Relaxed structures from a DFT study of interstitial Na at the I3 (T2) stacking fault on (0001) in Si (P63/mmc)

They can include metastable forms, forms that only their symmetry keeps from distorting, and reference structures, such as a clean host or a free molecule. Many lattices were held, and may come from another functional. Learned potentials proposed many of the starting structures, and made any amorphous part.

A periodic cell with the fault and a point defect at one site (1 Na and 240 Si atoms, charge +1), relaxed in r2SCAN:
241
Lattice="11.487 -6.632 0 0 13.264 0 0 0 31.6319" pbc="T T T"
Si 5.744 -3.317 0.025
Si 9.572 -3.316 0.025
Si 0 0 0.025
Si 3.83 0 0.023
Si 7.659 0 0.025
Si 1.915 3.316 0.023
Si 5.744 3.316 0.023
Si 9.574 3.316 0.025
Si 0 6.633 0.025
Si 3.83 6.633 0.025
Si 7.659 6.633 0.025
Si 1.915 9.947 0.025
Si 5.744 -3.316 2.392
Si 9.573 -3.315 2.391
Si 0.001 0 2.392
Si 3.83 0.001 2.39
Si 7.659 0 2.391
Si 1.915 3.316 2.39
Si 5.744 3.316 2.39
Si 9.573 3.317 2.391
Si 0.001 6.633 2.392
Si 3.83 6.633 2.391
Si 7.659 6.633 2.391
Si 1.915 9.948 2.391
Si 7.659 -4.421 3.187
Si 1.916 -1.105 3.186
Si 5.744 -1.105 3.186
Si 9.573 -1.105 3.187
Si 0.001 2.211 3.186
Si 3.83 2.211 3.186
Si 7.659 2.211 3.187
Si 1.916 5.527 3.186
Si 5.745 5.527 3.187
Si 9.573 5.527 3.187
Si 0.001 8.843 3.187
Si 3.83 8.843 3.187
Si 7.659 -4.421 5.554
Si 1.915 -1.104 5.554
Si 5.744 -1.104 5.554
Si 9.573 -1.105 5.554
Si 0.001 2.211 5.554
Si 3.83 2.211 5.554
Si 7.658 2.211 5.554
Si 1.916 5.527 5.553
Si 5.744 5.527 5.554
Si 9.573 5.527 5.554
Si 0.001 8.843 5.554
Si 3.83 8.843 5.554
Si 5.744 -3.315 6.349
Si 9.574 -3.316 6.348
Si 0.001 0.001 6.35
Si 7.658 0.001 6.349
Si 9.572 3.316 6.349
Si 0.001 6.632 6.349
Si 3.829 6.632 6.349
Si 7.658 6.632 6.349
Si 1.915 9.949 6.348
Si 3.83 0.001 6.35
Si 1.915 3.316 6.35
Si 5.744 3.316 6.351
Si 5.743 -3.315 8.715
Si 9.573 -3.316 8.715
Si 0 0 8.717
Si 3.829 0.001 8.718
Si 7.658 0 8.716
Si 1.915 3.316 8.718
Si 5.743 3.316 8.718
Si 9.572 3.316 8.715
Si 0 6.631 8.715
Si 3.829 6.632 8.716
Si 7.658 6.632 8.715
Si 1.915 9.949 8.715
Si 7.658 -4.421 9.507
Si 1.915 -1.105 9.512
Si 5.744 -1.105 9.513
Si 9.573 -1.105 9.51
Si 0 2.211 9.512
Si 3.829 2.211 9.516
Si 7.658 2.211 9.513
Si 1.915 5.527 9.512
Si 5.744 5.527 9.513
Si 9.573 5.527 9.51
Si 0 8.843 9.507
Si 3.829 8.843 9.51
Si 7.658 -4.421 11.873
Si 11.486 -4.421 11.882
Si 1.913 -1.106 11.882
Si 5.744 -1.105 11.882
Si 9.573 -1.105 11.878
Si 3.829 2.211 11.886
Si 7.658 2.211 11.882
Si 1.914 5.528 11.882
Si 5.743 5.528 11.882
Si 9.571 5.526 11.878
Si 0 8.843 11.873
Si 3.829 8.844 11.878
Si 5.745 -3.318 12.668
Si 9.569 -3.316 12.668
Si 3.829 -0.002 12.675
Si 7.66 -0.001 12.671
Si 1.912 3.317 12.675
Si 5.745 3.317 12.675
Si 9.575 3.315 12.668
Si -0.001 6.635 12.668
Si 3.829 6.635 12.671
Si 7.658 6.635 12.668
Si 11.485 6.631 12.671
Si 1.912 9.946 12.668
Si 9.564 -3.318 15.016
Si 3.829 -0.003 15.026
Si 7.664 -0.003 15.019
Si 11.485 0.009 15.016
Si 1.911 3.318 15.026
Si 5.746 3.318 15.026
Si 9.581 3.314 15.016
Si 3.829 6.639 15.019
Si 7.66 6.641 15.016
Si 11.481 6.629 15.019
Si 1.909 9.943 15.016
Si 5.75 9.942 15.016
Si 9.573 -5.524 15.819
Si 7.656 -2.211 15.819
Si 11.475 -2.203 15.794
Si 1.908 1.102 15.804
Si 5.749 1.102 15.804
Si 9.572 1.108 15.819
Si 3.829 4.429 15.804
Si 7.67 4.429 15.794
Si 1.913 7.736 15.819
Si 5.745 7.736 15.819
Si 3.829 11.04 15.794
Si 0.002 11.053 15.819
Si 9.576 -5.517 18.191
Si 7.648 -2.213 18.191
Si 11.397 -2.158 18.158
Si 1.88 1.085 18.169
Si 5.779 1.085 18.169
Si 9.57 1.115 18.191
Si 3.829 4.462 18.169
Si 7.748 4.474 18.158
Si 1.908 7.73 18.191
Si 5.751 7.73 18.191
Si 3.829 10.95 18.158
Si 0.01 11.051 18.191
Si 3.83 -0.141 18.949
Si 1.792 3.387 18.949
Si 5.867 3.387 18.95
Si 9.549 -3.318 19.003
Si 7.675 -0.009 19.001
Si 11.477 0.022 19.003
Si 9.597 3.314 19.003
Si 11.472 6.623 19.002
Si 3.829 6.651 19.001
Si 7.669 6.654 19.003
Si 1.901 9.928 19.003
Si 5.758 9.929 19.003
Na 3.829 2.211 19.788
Si 9.564 -3.31 21.354
Si 0 0 21.353
Si 3.829 -0.047 21.383
Si 7.659 0 21.353
Si 11.479 0.005 21.355
Si 1.874 3.34 21.383
Si 5.785 3.34 21.384
Si 9.581 3.322 21.354
Si 3.829 6.632 21.353
Si 7.667 6.637 21.354
Si 1.915 9.938 21.354
Si 5.743 9.939 21.355
Si 7.658 -4.421 22.154
Si 11.467 -4.426 22.162
Si 5.759 -1.12 22.162
Si 9.571 -1.104 22.155
Si 7.679 2.206 22.162
Si 1.909 5.548 22.162
Si 5.75 5.548 22.162
Si 9.575 5.529 22.155
Si 0 8.843 22.154
Si 3.829 8.84 22.155
Si 1.9 12.143 22.162
Si 3.83 2.211 22.294
Si 7.659 -4.421 24.524
Si 11.481 -4.424 24.531
Si 5.75 -1.109 24.531
Si 9.574 -1.105 24.525
Si 7.665 2.208 24.532
Si 1.915 5.534 24.531
Si 5.744 5.534 24.531
Si 9.572 5.527 24.525
Si 0.001 8.843 24.524
Si 3.83 8.844 24.525
Si 1.909 12.155 24.532
Si 3.83 2.211 24.627
Si 9.57 -3.314 25.327
Si 3.829 -0.022 25.342
Si 7.662 -0.002 25.329
Si 11.485 0.003 25.327
Si 1.895 3.328 25.342
Si 5.763 3.327 25.342
Si 9.576 3.318 25.327
Si 3.829 6.636 25.329
Si 7.661 6.635 25.327
Si 11.484 6.631 25.33
Si 1.914 9.945 25.327
Si 5.745 9.945 25.327
Si 9.571 -3.315 27.694
Si 0 0 27.697
Si 3.829 -0.007 27.707
Si 7.659 0 27.697
Si 1.909 3.32 27.707
Si 5.75 3.319 27.707
Si 9.574 3.317 27.694
Si -0.001 6.633 27.695
Si 3.829 6.633 27.697
Si 7.66 6.633 27.694
Si 1.915 9.946 27.694
Si 5.744 9.946 27.695
Si 7.659 -4.421 28.492
Si 11.483 -4.422 28.495
Si 5.747 -1.108 28.495
Si 9.573 -1.105 28.492
Si 3.83 2.211 28.491
Si 7.663 2.21 28.495
Si 1.914 5.531 28.495
Si 5.745 5.531 28.495
Si 9.573 5.527 28.492
Si 0.001 8.843 28.492
Si 3.83 8.843 28.492
Si 1.912 12.156 28.495
Si 7.659 -4.421 30.86
Si 1.914 -1.106 30.862
Si 5.746 -1.106 30.862
Si 9.574 -1.105 30.86
Si -0.001 2.21 30.862
Si 3.83 2.211 30.859
Si 7.66 2.211 30.862
Si 1.915 5.529 30.862
Si 5.745 5.529 30.862
Si 9.573 5.527 30.86
Si 0.001 8.843 30.86
Si 3.83 8.844 30.86

A periodic cell with the fault and a point defect at one site (1 Na and 240 Si atoms, charge +1), relaxed in r2SCAN:
241
Lattice="11.487 -6.632 0 0 13.264 0 0 0 31.6319" pbc="T T T"
Si 5.744 -3.316 0.035
Si 9.574 -3.317 0.035
Si 0.001 0 0.033
Si 3.829 0 0.033
Si 7.658 0 0.035
Si 1.915 3.316 0.033
Si 5.743 3.315 0.035
Si 9.573 3.316 0.035
Si 0.001 6.632 0.035
Si 3.829 6.632 0.035
Si 7.659 6.632 0.035
Si 1.915 9.949 0.035
Si 5.744 -3.316 2.402
Si 9.573 -3.316 2.401
Si 0 0 2.4
Si 3.829 0 2.4
Si 7.658 0 2.402
Si 1.915 3.316 2.4
Si 5.743 3.316 2.402
Si 9.572 3.316 2.402
Si 0 6.632 2.402
Si 3.829 6.632 2.402
Si 7.658 6.632 2.402
Si 1.915 9.949 2.401
Si 7.659 -4.421 3.197
Si 1.915 -1.105 3.197
Si 5.743 -1.105 3.197
Si 9.573 -1.105 3.197
Si 0.001 2.211 3.197
Si 3.829 2.211 3.197
Si 7.658 2.211 3.197
Si 1.915 5.526 3.197
Si 5.744 5.527 3.197
Si 9.573 5.527 3.197
Si 0 8.843 3.197
Si 3.829 8.843 3.197
Si 7.658 -4.421 5.563
Si 1.914 -1.105 5.564
Si 5.743 -1.105 5.564
Si 9.572 -1.105 5.564
Si 0 2.211 5.564
Si 3.828 2.211 5.564
Si 7.657 2.211 5.564
Si 1.914 5.527 5.564
Si 5.743 5.527 5.564
Si 9.572 5.527 5.564
Si 0 8.843 5.563
Si 3.828 8.843 5.563
Si 5.743 -3.316 6.359
Si 9.572 -3.316 6.36
Si -0.001 0 6.36
Si 3.828 0 6.36
Si 7.658 0 6.359
Si 1.914 3.316 6.36
Si 5.743 3.316 6.36
Si 9.572 3.316 6.359
Si -0.001 6.632 6.359
Si 3.829 6.632 6.359
Si 7.657 6.632 6.359
Si 1.914 9.948 6.36
Si 11.485 -6.632 8.727
Si 5.743 -3.317 8.725
Si 9.571 -3.316 8.726
Si 3.828 0 8.727
Si 7.658 0 8.725
Si 11.485 0.001 8.725
Si 1.913 3.317 8.727
Si 5.743 3.316 8.727
Si 9.571 3.315 8.725
Si 3.829 6.633 8.725
Si 7.656 6.632 8.725
Si 1.913 9.948 8.726
Si 7.657 -4.421 9.522
Si 11.486 -4.421 9.522
Si 1.914 -1.106 9.522
Si 5.745 -1.106 9.519
Si 9.572 -1.105 9.522
Si 3.829 2.211 9.522
Si 7.657 2.211 9.522
Si 1.914 5.529 9.519
Si 5.742 5.527 9.522
Si 9.57 5.526 9.519
Si -0.001 8.843 9.522
Si 3.829 8.843 9.522
Si 11.484 -4.42 11.891
Si 5.748 -1.108 11.886
Si 9.572 -1.104 11.891
Si 3.83 2.212 11.891
Si 7.657 2.21 11.891
Si 11.485 2.211 11.891
Si 1.913 5.534 11.886
Si 5.742 5.528 11.891
Si 9.566 5.524 11.886
Si 3.829 8.843 11.891
Si 7.657 8.842 11.891
Si 1.914 12.157 11.891
Si 5.743 -3.317 12.684
Si 9.57 -3.315 12.683
Si 3.834 -0.003 12.672
Si 7.658 0 12.684
Si 11.486 0.002 12.684
Si 1.913 3.323 12.672
Si 5.744 3.317 12.682
Si 9.57 3.315 12.684
Si 3.828 6.633 12.684
Si 7.656 6.632 12.684
Si 11.48 6.629 12.672
Si 1.913 9.947 12.683
Si 5.746 -3.318 15.034
Si 9.569 -3.314 15.032
Si 3.848 -0.011 15.019
Si 7.661 -0.001 15.034
Si 1.914 3.339 15.019
Si 5.746 3.318 15.032
Si 9.569 3.314 15.034
Si -0.001 6.636 15.034
Si 3.829 6.636 15.034
Si 7.654 6.631 15.034
Si 11.467 6.621 15.019
Si 1.914 9.944 15.032
Si 1.914 1.105 15.728
Si 9.566 -5.523 15.825
Si 7.657 -2.21 15.831
Si 11.481 -2.207 15.825
Si 5.749 1.109 15.825
Si 9.572 1.106 15.831
Si 3.834 4.425 15.825
Si 7.658 4.422 15.831
Si 1.914 7.736 15.831
Si 5.743 7.738 15.831
Si -0.001 11.046 15.825
Si 3.829 11.047 15.825
Si 1.914 1.105 18.064
Si 7.66 -2.212 18.203
Si 11.472 -2.195 18.196
Si 5.764 1.11 18.196
Si 9.572 1.105 18.203
Si 3.843 4.437 18.196
Si 7.655 4.42 18.203
Si 11.481 4.401 18.196
Si 1.914 7.74 18.203
Si 5.743 7.738 18.203
Si 9.551 7.742 18.196
Si 3.835 11.033 18.196
Si 5.752 -3.32 19.003
Si 9.572 -3.316 19.005
Si 3.87 -0.023 18.974
Si 7.667 -0.005 19.003
Si 5.743 3.316 19.005
Si 9.564 3.311 19.003
Si 1.914 3.364 18.975
Si 0 6.642 19.003
Si 3.829 6.642 19.003
Si 7.649 6.627 19.003
Si 11.446 6.608 18.974
Si 1.915 9.948 19.005
Na 1.915 1.106 20.569
Si 9.557 -3.307 21.356
Si 3.952 -0.071 21.409
Si 7.683 0.002 21.354
Si 11.473 0.02 21.354
Si 5.76 3.325 21.357
Si 9.563 3.294 21.354
Si 1.915 3.457 21.409
Si 7.634 6.634 21.354
Si 11.365 6.561 21.408
Si 3.843 6.652 21.354
Si 1.915 9.929 21.356
Si 5.754 9.926 21.354
Si 11.452 -4.401 22.189
Si 5.834 -1.157 22.2
Si 9.583 -1.103 22.167
Si 3.865 2.231 22.189
Si 7.656 2.201 22.167
Si 11.48 2.218 22.167
Si 5.734 5.529 22.167
Si 9.483 5.475 22.2
Si 1.915 5.631 22.2
Si 3.837 8.85 22.167
Si 7.662 8.833 22.167
Si 1.915 12.118 22.189
Si 7.66 -4.423 24.537
Si 9.576 -1.105 24.537
Si 7.658 2.209 24.537
Si 5.742 5.527 24.537
Si -0.001 8.844 24.537
Si 3.832 8.844 24.537
Si 11.482 -4.418 24.552
Si 5.757 -1.112 24.562
Si 3.836 2.214 24.552
Si 1.915 5.541 24.562
Si 9.561 5.52 24.561
Si 1.916 12.151 24.552
Si 9.567 -3.312 25.342
Si 3.833 -0.002 25.335
Si 7.667 0.002 25.345
Si 11.482 0.006 25.345
Si 1.915 3.32 25.335
Si 5.75 3.32 25.343
Si 9.571 3.308 25.345
Si 3.836 6.638 25.345
Si 7.651 6.634 25.345
Si 11.485 6.63 25.335
Si 1.915 9.941 25.342
Si 5.746 9.94 25.345
Si 9.571 -3.315 27.709
Si 0 -0.001 27.704
Si 3.831 -0.001 27.704
Si 7.661 0.001 27.711
Si 1.916 3.318 27.704
Si 5.747 3.317 27.709
Si 9.573 3.313 27.711
Si -0.001 6.634 27.711
Si 3.832 6.634 27.711
Si 7.656 6.633 27.711
Si 1.915 9.945 27.709
Si 5.745 9.945 27.711
Si 7.659 -4.422 28.507
Si 1.916 -1.106 28.5
Si 5.746 -1.106 28.502
Si 9.574 -1.105 28.507
Si 0.001 2.211 28.5
Si 3.831 2.211 28.5
Si 7.659 2.21 28.507
Si 1.916 5.528 28.502
Si 5.744 5.527 28.507
Si 9.572 5.526 28.502
Si 0.001 8.843 28.507
Si 3.83 8.843 28.507
Si 7.659 -4.421 30.873
Si 1.915 -1.105 30.868
Si 5.744 -1.105 30.87
Si 9.573 -1.105 30.873
Si 0.001 2.211 30.868
Si 3.83 2.211 30.868
Si 7.659 2.211 30.873
Si 1.915 5.527 30.87
Si 5.744 5.527 30.873
Si 9.574 5.527 30.87
Si 0.001 8.843 30.873
Si 3.83 8.843 30.873
